Relaxed structures: P3121 GaAsO4(01-12) on P2/c ScTaO4(010)

1 cell of GaAsO4(01-12) on 3 of ScTaO4(010), with [2-1-10] along [001]; the film is strained by +4.2% and +0.5% in the plane and −0.7% along its normal. The learned potential PET-MAD placed the film on the substrate, for up to three pairs of terminations. DFT then relaxed up to 6 Å on each side of the interface, with the rest of the substrate held and the rest of the film rigid, and the same atoms of each slab alone.

The interface (18 As, 18 Ga, 168 O, 24 Sc and 24 Ta atoms), relaxed in r2SCAN+rVV10:
252
Lattice="0.1299 5.1068 0 -14.4101 0 0 0 0 56" pbc="T T F"
O -10.849 0.28 7.343
O -6.046 0.28 7.343
O -1.242 0.28 7.343
O -13.118 2.287 7.342
O -8.315 2.287 7.342
O -3.511 2.287 7.342
Sc -9.517 3.837 7.952
Sc -4.713 3.837 7.952
Sc 0.09 3.837 7.952
Ta -11.986 1.281 8.43
Ta -7.182 1.281 8.43
Ta -2.379 1.281 8.43
O -10.867 2.829 8.963
O -6.064 2.829 8.963
O -1.26 2.829 8.963
O -12.97 4.843 8.967
O -8.166 4.843 8.967
O -3.363 4.843 8.967
O -10.941 0.292 10.116
O -6.137 0.292 10.116
O -1.334 0.292 10.116
O -13.021 2.269 10.114
O -8.217 2.269 10.114
O -3.414 2.269 10.114
Ta -11.911 3.831 10.575
Ta -7.108 3.831 10.575
Ta -2.304 3.831 10.575
Sc -9.574 1.276 11.334
Sc -4.771 1.276 11.334
Sc 0.033 1.276 11.334
O -10.668 3.024 11.731
O -5.864 3.024 11.731
O -1.061 3.024 11.731
O -13.157 4.637 11.732
O -8.354 4.637 11.732
O -3.55 4.637 11.732
O -10.729 0.482 13.008
O -5.926 0.482 13.008
O -1.123 0.482 13.008
O -13.223 2.072 13.008
O -8.419 2.072 13.008
O -3.616 2.072 13.008
Sc -9.509 3.83 13.364
Sc -4.706 3.83 13.364
Sc 0.097 3.83 13.364
Ta -11.976 1.277 14.188
Ta -7.173 1.277 14.188
Ta -2.369 1.277 14.188
O -10.887 2.881 14.597
O -6.084 2.881 14.597
O -1.281 2.881 14.597
O -12.934 4.779 14.597
O -8.131 4.779 14.597
O -3.328 4.779 14.597
O -10.952 0.328 15.794
O -6.149 0.328 15.794
O -1.346 0.328 15.794
O -12.999 2.226 15.794
O -8.196 2.226 15.794
O -3.393 2.226 15.794
Ta -11.911 3.83 16.203
Ta -7.108 3.83 16.203
Ta -2.304 3.83 16.203
Sc -9.574 1.277 17.027
Sc -4.771 1.277 17.027
Sc 0.033 1.277 17.027
O -10.664 3.035 17.383
O -5.861 3.035 17.383
O -1.058 3.035 17.383
O -13.158 4.625 17.383
O -8.354 4.625 17.383
O -3.551 4.625 17.383
O -10.729 0.482 18.683
O -5.926 0.482 18.683
O -1.123 0.482 18.683
O -13.223 2.072 18.683
O -8.419 2.072 18.683
O -3.616 2.072 18.683
Sc -9.509 3.83 19.039
Sc -4.706 3.83 19.039
Sc 0.097 3.83 19.039
Ta -11.976 1.277 19.863
Ta -7.173 1.277 19.863
Ta -2.369 1.277 19.863
O -10.887 2.881 20.272
O -6.084 2.881 20.272
O -1.281 2.881 20.272
O -12.934 4.779 20.272
O -8.131 4.779 20.272
O -3.328 4.779 20.272
O -10.952 0.328 21.469
O -6.149 0.328 21.469
O -1.346 0.328 21.469
O -12.999 2.226 21.469
O -8.196 2.226 21.469
O -3.393 2.226 21.469
Ta -11.911 3.83 21.878
Ta -7.108 3.83 21.878
Ta -2.304 3.83 21.878
Sc -9.574 1.277 22.702
Sc -4.771 1.277 22.702
Sc 0.033 1.277 22.702
O -10.664 3.035 23.058
O -5.861 3.035 23.058
O -1.058 3.035 23.058
O -13.158 4.625 23.058
O -8.354 4.625 23.058
O -3.551 4.625 23.058
O -1.102 0.482 24.344
O -8.437 2.074 24.35
O -3.607 2.083 24.301
O -10.744 0.478 24.354
O -5.93 0.471 24.35
O -13.223 2.069 24.374
Sc -14.303 3.838 24.709
Sc -9.523 3.83 24.721
Sc -4.695 3.821 24.717
Ta -11.967 1.281 25.547
Ta -7.169 1.285 25.512
Ta -2.377 1.284 25.492
O -6.1 2.877 25.926
O -1.278 2.903 25.911
O -3.34 4.824 25.9
O -10.895 2.878 25.956
O -12.946 4.781 26.001
O -8.169 4.8 25.974
O -3.426 2.276 27.013
O -10.931 0.301 27.114
O -6.193 0.332 27.127
O -1.364 0.348 27.134
O -8.206 2.248 27.11
O -12.98 2.237 27.182
Ta -2.265 3.817 27.529
Ta -11.927 3.848 27.592
Ta -7.155 3.843 27.56
Sc -4.744 1.318 28.233
Sc -9.507 1.204 28.328
Sc -0.005 1.315 28.39
O -3.647 4.577 28.632
O -1.127 2.936 28.666
O -10.611 3 28.719
O -5.8 3.084 28.657
O -8.378 4.575 28.81
O -13.118 4.684 28.821
O -10.759 0.429 29.834
O -3.454 1.863 29.786
O -1.07 0.209 29.948
O -8.277 2.16 29.94
O -5.988 0.592 29.99
O -13.201 2.312 30.027
Ga -4.745 3.996 30.163
Ga -9.659 3.653 30.293
As -2.521 0.792 30.715
As -11.886 1.387 30.746
Ga -13.836 4.154 30.677
As -6.881 1.776 30.874
O -5.855 3.051 31.283
O -3.341 4.609 31.26
O -10.895 2.566 31.407
O -12.716 0.165 31.531
O -1.865 1.692 31.942
O -8.867 4.218 31.86
O -7.528 1.361 32.349
O -0.208 3.953 32.392
O -12.744 2.314 33.342
O -5.215 4.959 33.314
As -9.443 4.198 33.455
O -10.963 0.024 33.594
Ga -2.389 1.629 33.682
O -3.916 2.614 33.793
As -14.049 3.257 33.831
Ga -6.884 0.646 33.896
O -9.727 2.662 34.079
O -2.544 4.997 34.157
Ga -11.275 1.704 34.251
As -4.038 4.221 34.257
O -0.907 2.316 34.432
O -8.223 4.81 34.445
O -13.512 4.233 35.146
O -6.425 1.747 35.281
O -4.569 4.313 35.841
O -11.906 1.703 35.968
O -2.817 2.215 36.666
O -10.125 4.84 36.671
As -6.956 1.615 36.885
Ga -14.099 4.176 36.892
O -1.368 0.024 37.145
O -8.408 2.441 37.084
As -11.505 0.701 37.26
Ga -4.238 3.22 37.265
O -7.265 0.025 37.353
O -0.107 2.472 37.421
As -1.556 1.629 37.626
Ga -8.694 4.178 37.612
O -5.708 2.257 37.84
O -12.672 4.869 37.826
O -10.997 1.679 38.54
O -3.78 4.301 38.675
O -2.054 1.76 39.236
O -9.261 4.256 39.362
O -7.61 2.286 40.065
O -0.172 4.769 40.061
Ga -11.584 1.622 40.286
As -4.311 4.168 40.279
O -13.133 2.577 40.54
O -5.763 4.995 40.478
Ga -1.723 0.667 40.659
O -4.62 2.578 40.747
As -8.86 3.254 40.654
O -11.872 5.026 40.815
Ga -6.179 1.625 41.006
As -13.321 4.183 41.02
O -10.157 2.316 41.22
O -3.063 4.81 41.234
O -8.352 4.233 41.934
O -1.265 1.747 42.07
O -13.819 4.313 42.63
O -6.746 1.703 42.756
O -12.067 2.215 43.455
O -4.965 4.84 43.459
O -10.639 0.03 43.728
As -1.796 1.615 43.673
Ga -8.939 4.176 43.68
O -3.154 2.573 43.781
As -6.339 0.714 44.035
Ga -13.427 3.244 44.029
O -9.327 2.406 44.078
O -2.083 0.054 44.213
As -10.763 1.587 44.339
Ga -3.579 4.222 44.492
O -7.459 4.824 44.535
O -0.482 2.188 44.688
O -5.907 1.751 45.282
O -12.939 4.349 45.385
O -11.193 1.626 45.996
O -9.381 4.398 46.085
O -4.142 4.256 46.201
O -2.632 2.095 46.538
Ga -0.899 1.827 46.706
As -13.477 4.286 46.99
O -0.587 0.094 47.135
Ga -10.761 0.234 47.131
Ga -6.371 1.723 47.067
O -13.886 2.708 47.415
As -8.244 4.294 47.396
O -6.773 5.092 47.389
As -3.599 3.224 47.477
O -7.904 2.659 47.581
O -12.186 4.795 47.93
O -4.947 2.319 47.977
O -9.352 5.046 48.477
O -2.757 3.918 48.658

The strained slab of P3121 GaAsO4(01-12) alone (18 As, 18 Ga and 72 O atoms), relaxed in r2SCAN+rVV10:
108
Lattice="0.1299 5.1068 0 -14.4101 0 0 0 0 33.6" pbc="T T F"
O -10.782 2.237 7.217
O -3.642 0.181 7.457
O -7.943 2.176 7.739
O -0.818 4.619 7.703
O -12.168 5.025 8.166
As -11.888 1.549 8.319
O -13.355 2.366 8.286
O -6.386 0.032 8.365
O -5.233 2.504 8.428
As -2.33 0.023 8.522
Ga -9.497 2.646 8.565
Ga -13.721 4.132 8.622
Ga -4.673 4.241 8.594
As -6.655 1.658 8.694
O -1.93 1.388 9.44
O -3.024 3.996 9.52
O -10.785 1.722 9.637
O -9.124 4.084 9.656
O -7.229 1.804 10.281
O 0.039 4.248 10.339
O -5.212 4.813 11.009
O -12.793 2.198 11.11
Ga -2.314 1.591 11.233
As -9.493 4.079 11.327
Ga -6.854 0.626 11.643
O -3.836 2.546 11.621
As -14.005 3.227 11.637
O -10.94 4.895 11.576
Ga -11.276 1.58 11.949
O -9.681 2.529 11.951
As -3.965 4.175 12.017
O -2.529 5.048 11.984
O -0.91 2.313 12.166
O -8.227 4.808 12.18
O -13.516 4.23 12.881
O -6.428 1.744 13.016
O -4.572 4.31 13.576
O -11.909 1.7 13.702
O -2.82 2.212 14.401
O -10.128 4.837 14.406
As -6.959 1.612 14.62
Ga -14.102 4.173 14.627
O -8.411 2.438 14.819
O -1.371 0.021 14.88
As -11.508 0.698 14.994
Ga -4.241 3.218 14.999
O -7.268 0.022 15.088
O -0.11 2.469 15.155
Ga -8.697 4.175 15.346
As -1.56 1.627 15.361
O -5.711 2.254 15.574
O -12.675 4.866 15.56
O -11.001 1.676 16.275
O -3.783 4.298 16.41
O -2.057 1.757 16.97
O -9.264 4.254 17.096
O -7.613 2.283 17.8
O -0.175 4.766 17.795
Ga -11.587 1.619 18.021
As -4.314 4.165 18.014
O -5.766 4.992 18.213
O -13.136 2.574 18.274
Ga -1.726 0.664 18.393
As -8.863 3.251 18.388
O -4.623 2.575 18.482
O -11.875 5.023 18.549
Ga -6.182 1.622 18.741
As -13.325 4.18 18.755
O -10.16 2.313 18.955
O -3.066 4.808 18.968
O -8.356 4.23 19.669
O -1.268 1.744 19.804
O -13.822 4.31 20.364
O -6.749 1.7 20.491
O -12.07 2.212 21.189
O -4.968 4.837 21.194
As -1.799 1.612 21.408
Ga -8.942 4.173 21.415
O -10.642 0.027 21.462
O -3.158 2.571 21.515
As -6.342 0.711 21.77
O -9.331 2.403 21.812
Ga -13.43 3.241 21.764
O -2.086 0.051 21.947
As -10.767 1.585 22.074
Ga -3.582 4.219 22.226
O -7.462 4.821 22.269
O -0.485 2.185 22.423
O -5.911 1.748 23.017
O -12.942 4.346 23.12
O -11.197 1.623 23.731
O -9.384 4.396 23.82
O -4.146 4.253 23.936
O -2.635 2.092 24.273
Ga -0.902 1.825 24.441
As -13.48 4.283 24.725
Ga -6.375 1.721 24.802
O -0.591 0.092 24.87
Ga -10.764 0.231 24.865
As -8.247 4.291 25.131
O -6.776 5.089 25.123
O -13.89 2.705 25.15
As -3.602 3.222 25.211
O -7.908 2.656 25.315
O -4.951 2.316 25.712
O -12.19 4.792 25.665
O -9.355 5.043 26.211
O -2.76 3.915 26.393
